Relaxed structures: F-43m ZnS(111)A on P41212 TeO2(110)

8 cells of ZnS(111)A on 2 of TeO2(110), with [10-1] along [001]; the film is strained by +2.7% and +0.1% in the plane and −0.8% along its normal. The learned potential PET-MAD placed the film on the substrate, for up to three pairs of terminations. DFT then relaxed up to 6 Å on each side of the interface, with the rest of the substrate held and the rest of the film rigid, and the same atoms of each slab alone.

The interface (O96S64Te48Zn64), relaxed in r2SCAN+rVV10:
272
Lattice="0 7.6001 0 -13.5083 0 0 0 0 60.48" pbc="T T F"
O -8.369 2.938 7.186
O -1.615 2.938 7.186
Te -9.871 2.231 7.882
Te -3.117 2.231 7.882
Te -7.262 7.58 7.991
Te -0.508 7.58 7.991
O -9.163 0.399 8.188
O -2.409 0.399 8.188
O -13.187 1.213 9.108
O -6.433 1.213 9.108
O -7.305 6.059 9.058
O -0.55 6.059 9.058
O -9.71 2.478 9.79
O -2.956 2.478 9.79
O -10.588 5.314 9.894
O -3.834 5.314 9.894
O -12.237 3.252 10.663
O -5.483 3.252 10.663
O -8.152 4.215 10.916
O -1.398 4.215 10.916
Te -10.238 3.938 11.042
Te -3.483 3.938 11.042
Te -6.966 5.653 11.139
Te -0.212 5.653 11.139
Te -13.419 1.886 11.182
Te -6.665 1.886 11.182
Te -10.203 7.555 11.311
Te -3.449 7.555 11.311
O -8.158 7.076 11.54
O -1.403 7.076 11.54
O -12.25 0.441 11.612
O -5.496 0.441 11.612
O -9.763 1.356 12.531
O -3.009 1.356 12.531
O -10.59 6.146 12.529
O -3.836 6.146 12.529
O -13.097 2.395 13.196
O -6.343 2.395 13.196
O -7.132 5.246 13.239
O -0.378 5.246 13.239
O -8.795 3.311 14.153
O -2.041 3.311 14.153
O -11.467 4.289 14.153
O -4.713 4.289 14.153
Te -6.754 3.8 14.405
Te 0 3.8 14.405
Te -9.977 1.9 14.56
Te -3.223 1.9 14.56
Te -10.286 5.7 14.56
Te -3.531 5.7 14.56
Te -6.754 0 14.714
Te 0 0 14.714
O -8.795 0.489 14.967
O -2.041 0.489 14.967
O -11.467 7.111 14.967
O -4.713 7.111 14.967
O -13.101 1.411 15.896
O -6.347 1.411 15.896
O -7.161 6.189 15.896
O -0.407 6.189 15.896
O -9.724 2.389 16.601
O -2.97 2.389 16.601
O -10.539 5.211 16.601
O -3.784 5.211 16.601
O -12.172 3.311 17.53
O -5.418 3.311 17.53
O -8.09 4.289 17.53
O -1.336 4.289 17.53
Te -10.131 3.8 17.783
Te -3.377 3.8 17.783
Te -13.354 1.9 17.937
Te -6.6 1.9 17.937
Te -6.909 5.7 17.937
Te -0.154 5.7 17.937
Te -10.131 0 18.091
Te -3.377 0 18.091
O -12.172 0.489 18.344
O -5.418 0.489 18.344
O -8.09 7.111 18.344
O -1.336 7.111 18.344
O -9.724 1.411 19.273
O -2.97 1.411 19.273
O -10.539 6.189 19.273
O -3.784 6.189 19.273
O -13.101 2.389 19.978
O -6.347 2.389 19.978
O -7.161 5.211 19.978
O -0.407 5.211 19.978
O -8.795 3.311 20.907
O -2.041 3.311 20.907
O -11.467 4.289 20.907
O -4.713 4.289 20.907
Te -6.754 3.8 21.16
Te 0 3.8 21.16
Te -9.977 1.9 21.314
Te -3.223 1.9 21.314
Te -10.286 5.7 21.314
Te -3.531 5.7 21.314
Te -6.754 0 21.468
Te 0 0 21.468
O -8.795 0.489 21.721
O -2.041 0.489 21.721
O -11.467 7.111 21.721
O -4.713 7.111 21.721
O -13.133 1.421 22.657
O -6.38 1.419 22.659
O -7.15 6.183 22.67
O -0.398 6.181 22.666
O -9.673 2.375 23.347
O -2.902 2.378 23.347
O -10.49 5.184 23.345
O -3.748 5.171 23.349
O -12.116 3.307 24.265
O -5.36 3.274 24.285
O -8.037 4.271 24.313
O -1.279 4.297 24.354
Te -10.091 3.779 24.553
Te -3.344 3.768 24.557
Te -13.314 1.92 24.735
Te -6.557 1.879 24.738
Te -6.884 5.725 24.689
Te -0.12 5.753 24.687
Te -10.064 0.201 24.79
Te -3.303 0.176 24.822
O -5.384 0.45 25.041
O -12.125 0.505 25.052
O -8.061 7.112 25.13
O -1.285 7.157 25.112
O -9.669 1.517 25.975
O -2.941 1.52 25.984
O -10.532 6.271 26.006
O -3.728 6.245 26.051
O -6.239 2.424 26.785
O -13.023 2.518 26.775
O -7.168 5.16 26.807
O -0.381 5.27 26.82
Te -6.448 3.861 27.925
Te -13.18 3.961 27.925
O -4.554 4.412 27.935
O -11.278 4.465 27.911
Te -3.472 6.047 27.931
Te -10.242 6.128 27.879
O -11.468 7.334 28.448
O -4.687 7.281 28.469
Zn -4.648 0.158 30.421
Zn -11.428 7.537 30.465
Zn -1.421 1.921 30.797
Zn -4.572 3.712 30.845
S -9.16 0.117 30.904
S -12.576 1.941 30.921
S -5.931 1.953 30.876
S -9.094 3.689 30.892
Zn -11.31 3.932 30.858
S -2.352 3.966 30.886
Zn -8.148 5.731 30.907
S -2.4 7.529 30.9
S -12.684 5.683 30.953
S -5.818 5.71 31.009
Zn -9.228 0.02 33.218
Zn -2.465 0.005 33.219
Zn -5.843 1.899 33.207
Zn -9.181 3.787 33.249
Zn -2.428 3.841 33.249
Zn -12.585 1.896 33.308
Zn -12.6 5.716 33.258
Zn -5.831 5.723 33.361
S -6.992 0.025 34.023
S -0.234 0.009 34.022
S -10.357 1.911 34.018
S -3.599 1.925 33.998
S -6.97 3.799 34.032
S -0.22 3.804 34.031
S -10.35 5.7 34.014
S -3.592 5.718 34.027
Zn -7 0.012 36.349
Zn -0.245 0.012 36.349
Zn -10.377 1.912 36.349
Zn -3.623 1.912 36.349
Zn -7 3.812 36.349
Zn -0.245 3.812 36.349
Zn -10.377 5.712 36.349
Zn -3.623 5.712 36.349
S -11.52 0.012 37.096
S -4.766 0.012 37.096
S -8.143 1.912 37.096
S -1.389 1.912 37.096
S -11.52 3.812 37.096
S -4.766 3.812 37.096
S -8.143 5.712 37.096
S -1.389 5.712 37.096
Zn -11.502 0.012 39.425
Zn -4.748 0.012 39.425
Zn -8.125 1.912 39.425
Zn -1.371 1.912 39.425
Zn -11.502 3.812 39.425
Zn -4.748 3.812 39.425
Zn -8.125 5.712 39.425
Zn -1.371 5.712 39.425
S -9.269 0.012 40.172
S -2.514 0.012 40.172
S -12.646 1.912 40.172
S -5.891 1.912 40.172
S -9.269 3.812 40.172
S -2.514 3.812 40.172
S -12.646 5.712 40.172
S -5.891 5.712 40.172
Zn -9.251 0.012 42.501
Zn -2.497 0.012 42.501
Zn -12.628 1.912 42.501
Zn -5.874 1.912 42.501
Zn -9.251 3.812 42.501
Zn -2.497 3.812 42.501
Zn -12.628 5.712 42.501
Zn -5.874 5.712 42.501
S -7.017 0.012 43.247
S -0.263 0.012 43.247
S -10.394 1.912 43.247
S -3.64 1.912 43.247
S -7.017 3.812 43.247
S -0.263 3.812 43.247
S -10.394 5.712 43.247
S -3.64 5.712 43.247
Zn -7 0.012 45.577
Zn -0.245 0.012 45.577
Zn -10.377 1.912 45.577
Zn -3.623 1.912 45.577
Zn -7 3.812 45.577
Zn -0.245 3.812 45.577
Zn -10.377 5.712 45.577
Zn -3.623 5.712 45.577
S -11.52 0.012 46.323
S -4.766 0.012 46.323
S -8.143 1.912 46.323
S -1.389 1.912 46.323
S -11.52 3.812 46.323
S -4.766 3.812 46.323
S -8.143 5.712 46.323
S -1.389 5.712 46.323
Zn -8.157 1.918 48.645
Zn -1.403 5.718 48.645
Zn -11.549 0.038 48.652
Zn -1.369 1.919 48.653
Zn -11.548 3.798 48.651
Zn -4.795 3.838 48.652
Zn -8.124 5.719 48.653
Zn -4.794 7.598 48.651
S -9.307 0.012 49.33
S -2.551 0.028 49.332
S -5.924 1.918 49.339
S -9.305 3.828 49.332
S -2.553 3.812 49.33
S -12.678 5.718 49.339
S -12.675 1.919 49.543
S -5.92 5.719 49.543
Zn -2.659 0.171 51.631
Zn -5.796 1.921 51.646
Zn -2.662 3.676 51.629
Zn -9.413 3.971 51.631
Zn -12.55 5.721 51.646
Zn -9.416 7.476 51.629
Zn -12.689 1.921 51.951
Zn -5.935 5.721 51.951
S -7.144 0.092 52.495
S -10.365 1.924 52.511
S -7.141 3.754 52.505
S -0.39 3.892 52.495
S -3.611 5.724 52.511
S -0.387 7.554 52.505
S -3.727 1.924 52.589
S -10.481 5.724 52.589
Zn -8.226 1.921 53.291
Zn -1.472 5.721 53.291
